Relaxed structures: amorphous Ti89Zr11 oxide

A learned potential made each cell by melting and quenching, and DFT then relaxed it at 0 K.

A cell of the glass, with its volume free (O68Ti30Zr4), relaxed in r2SCAN+rVV10:
102
Lattice="10.4625 0 0 0 10.4625 0 0 0 10.4625" pbc="T T T"
Ti 9.247 9.986 0.014
Ti 7.25 1.998 0.151
O 0.818 2.65 0.163
O 9.18 1.422 0.343
O 1.291 5.294 0.279
O 8.94 6.249 0.363
O 4.598 10.224 0.421
O 3.818 6.49 0.539
Ti 4.455 8.315 0.637
Ti 7.491 7.563 0.681
O 8.352 3.481 0.805
O 0.455 10.015 0.815
O 6.587 5.58 0.944
O 3.821 3.722 1.073
Ti 1.914 6.826 1.213
O 2.745 1.219 1.273
O 8.535 8.975 1.541
O 2.731 8.595 1.58
O 6.284 1.733 1.738
Ti 10.127 2.495 1.774
Ti 8.311 4.951 1.821
O 5.822 7.902 1.853
Ti 1.719 10.264 2.044
Ti 4.435 1.006 2.067
O 0.417 7.051 2.241
O 10.232 4.216 2.462
O 7.89 6.833 2.601
O 2.45 5.659 2.727
O 0.776 1.506 2.893
O 8.788 1.708 2.894
Ti 3.608 4.124 2.906
O 5.623 10.286 3.032
O 5.055 5.089 3.208
Zr 9.464 8.03 3.231
O 7.592 4.299 3.334
Ti 6.058 6.571 3.328
Ti 7.151 0.925 3.415
O 4.146 2.348 3.413
O 3.212 10.414 3.378
O 0.557 9.517 3.53
Ti 0.992 5.204 3.832
O 2.056 3.599 3.971
O 8.38 10.041 4.021
O 4.689 7.626 4.168
O 9.7 5.883 4.276
Ti 9.978 1.046 4.387
Ti 4.629 9.521 4.469
O 1.376 7.17 4.762
Ti 2.818 1.829 4.853
O 6.834 1.67 4.98
O 6.863 6.384 4.985
O 9.697 2.674 5.089
Zr 8.524 4.335 5.087
Ti 1.496 8.974 5.132
O 9.279 8.085 5.278
O 1.425 0.64 5.409
O 6.225 9.536 5.405
O 4.271 0.701 5.529
O 3.723 5.198 5.681
O 3.219 8.866 5.687
O 0.848 4.992 5.873
Ti 3.882 6.991 5.917
Ti 8.084 9.429 5.923
O 9.609 0.167 6.062
Ti 10.353 6.714 6.208
O 2.895 2.739 6.331
O 7.012 4.244 6.421
Ti 5.851 0.848 6.501
O 8.816 5.825 6.676
Ti 6.894 6.291 6.84
O 0.745 8.671 6.791
O 5.29 7.213 6.911
Zr 2.459 4.543 7.062
O 7.472 0.115 7.322
O 7.603 8.094 7.259
Ti 0.555 0.385 7.387
O 5.479 2.338 7.4
O 2.744 6.739 7.438
O 0.663 2.184 7.791
O 0.378 6.618 8.018
O 5.191 10.119 8.037
Ti 6.667 3.481 8.085
O 2.077 10.048 8.228
Ti 1.84 8.061 8.429
O 6.189 5.32 8.501
O 8.099 2.507 8.678
Ti 6.948 9.282 8.681
O 9.922 0.096 8.765
O 3.196 4.271 9.02
O 10.032 4.307 8.952
Ti 3.764 10.347 9.117
Ti 9.961 2.54 9.154
O 3.337 1.673 9.264
O 3.463 8.481 9.386
O 8.447 8.478 9.615
Ti 10.416 5.948 9.731
O 5.947 3.156 9.914
O 6.047 7.999 9.873
O 7.27 0.189 10.001
O 1.057 7.658 10.069
Zr 5.051 5.066 10.219
Ti 2.637 2.939 10.262

A cell of the glass, with its volume free (O68Ti30Zr4), relaxed in r2SCAN+rVV10:
102
Lattice="10.6103 0 0 0 10.6103 0 0 0 10.6103" pbc="T T T"
O 6.534 3.194 0.057
Ti 2.153 7.31 0.085
O 6.867 9.149 0.068
O 4.163 4.021 0.247
O 8.627 6.547 0.244
O 10.106 1.972 0.382
Ti 7.302 4.823 0.443
Ti 4.952 9.623 0.422
O 3.066 8.942 0.502
O 9.437 9.852 0.567
O 1.399 3.797 0.803
Ti 1.373 1.852 1.002
O 3.001 6.247 1.369
Ti 10.178 6.59 1.429
O 5.233 8.028 1.44
Zr 5.308 2.138 1.458
Ti 7.176 7.816 1.468
O 0.76 8.002 1.483
Ti 2.843 4.201 1.639
O 7.338 1.326 1.729
O 3.175 2.31 1.746
Ti 9.125 2.09 1.849
O 8.633 3.888 1.826
O 6.75 6.042 1.842
O 4.767 0.112 1.871
O 1.099 0.185 1.883
Ti 10.464 9.583 2.113
O 8.942 7.701 2.384
O 5.563 3.792 2.666
O 0.054 5.506 2.786
Ti 3.897 7.464 2.814
O 0.131 2.553 2.884
O 9.203 0.362 3.011
O 7.051 9.025 3.003
Ti 7.257 0.187 3.235
O 2.341 4.112 3.535
Ti 6.231 5.134 3.627
O 3.814 9.091 3.561
Ti 9.302 4.159 3.723
O 2.305 7.07 3.676
O 5.717 1.253 3.812
O 8.131 5.578 3.816
O 4.958 6.407 3.807
Ti 4.062 0.196 3.986
O 10.335 9.052 3.969
O 2.55 1.189 4.05
O 8.204 2.858 4.18
Ti 1.356 2.538 4.335
Ti 1.455 5.693 4.257
Zr 8.876 7.397 4.518
O 7.783 0.473 5.036
O 0.188 4.034 4.993
Ti 9.609 10.397 4.991
O 0.053 1.328 5.234
O 10.607 6.68 5.153
O 6.397 4.362 5.346
Zr 6.675 2.234 5.574
O 4.689 2.659 5.797
O 8.642 8.933 5.838
O 4.33 10.444 5.771
O 7.211 6.992 5.902
O 2.045 5.431 6.039
O 8.861 5.119 6.238
O 2.024 2.414 6.37
O 0.167 9.87 6.493
Ti 10.56 5.222 6.565
Ti 0.933 0.988 6.927
O 2.487 7.911 6.928
Zr 6.914 5.245 7.109
Ti 3.666 2.907 7.196
O 4.954 6.105 7.25
O 6.373 1.032 7.338
Ti 3.189 6.218 7.32
Ti 7.652 8.254 7.278
O 7.859 3.119 7.362
Ti 4.909 10.434 7.449
Ti 0.949 8.505 7.522
O 6.078 9.017 7.527
O 2.163 10.421 7.747
O 0.02 6.864 7.767
O 10.415 1.64 8.114
O 3.11 4.447 8.146
O 10.404 4.376 8.224
O 4.205 1.555 8.276
O 5.525 3.761 8.253
O 8.048 6.643 8.28
O 8.75 9.289 8.518
Ti 9.126 2.834 8.643
Ti 6.128 2.075 8.985
Ti 9.599 5.946 9.204
O 4.252 9.696 9.173
O 3.235 6.584 9.317
O 7.994 1.427 9.367
Ti 4.514 5.043 9.444
O 1.244 8.65 9.374
Ti 2.467 10.083 9.531
O 8.599 4.356 9.718
O 6.146 5.724 9.89
Ti 8.254 10.22 9.915
O 2.052 1.118 10.139
O 5.545 0.928 10.306
O 0.487 6.218 10.376
